Relaxed structures: Mo(110) on NaF(001) (rock salt structure)

The metal film is strained to fit the substrate, and the learned potential PET-MAD placed it. DFT then relaxed the substrate's upper half and the film's two nearest planes, with the rest of the film rigid.

The substrate's slab alone (16 F and 16 Na atoms), relaxed in r2SCAN+rVV10:
32
Lattice="3.2319 3.2319 0 -6.4639 6.4639 0 0 0 27.7517" pbc="T T F"
Na 0.001 3.228 5.533
F -1.614 4.845 5.5
F 1.618 4.845 5.5
Na -3.231 6.46 5.533
Na 0.001 6.46 5.533
F -4.846 8.077 5.5
F -1.614 8.077 5.5
Na -3.231 9.692 5.533
F 0 0 7.819
Na -1.616 1.616 7.819
Na 1.616 1.616 7.819
F -3.232 3.232 7.819
F 0 3.232 7.819
Na -4.848 4.848 7.819
Na -1.616 4.848 7.819
F -3.232 6.464 7.819
Na 0 0 10.105
F -1.616 1.616 10.105
F 1.616 1.616 10.105
Na -3.232 3.232 10.105
Na 0 3.232 10.105
F -4.848 4.848 10.105
F -1.616 4.848 10.105
Na -3.232 6.464 10.105
F 0 0.001 12.426
Na -1.616 1.617 12.388
Na 1.616 1.617 12.388
F -3.232 3.233 12.426
F 0 3.233 12.426
Na -4.848 4.849 12.388
Na -1.616 4.849 12.388
F -3.232 6.465 12.426

The strained film alone (24 Mo atoms), relaxed in r2SCAN+rVV10:
24
Lattice="3.2319 3.2319 0 -6.4639 6.4639 0 0 0 27.7517" pbc="T T F"
Mo -1.479 2.579 14.686
Mo 1.215 3.118 14.686
Mo -3.633 4.734 14.686
Mo -0.94 5.273 14.686
Mo -5.788 6.889 14.686
Mo -3.095 7.427 14.686
Mo -0.4 1.502 16.809
Mo -2.555 3.657 16.809
Mo 0.138 4.195 16.809
Mo -4.709 5.811 16.809
Mo -2.016 6.35 16.809
Mo -4.171 8.505 16.809
Mo -1.477 2.58 19.028
Mo 1.216 3.119 19.028
Mo -3.632 4.735 19.028
Mo -0.939 5.274 19.028
Mo -5.787 6.889 19.028
Mo -3.093 7.428 19.028
Mo -0.4 1.503 21.251
Mo -2.555 3.657 21.251
Mo 0.139 4.196 21.251
Mo -4.709 5.812 21.251
Mo -2.016 6.351 21.251
Mo -4.171 8.505 21.251
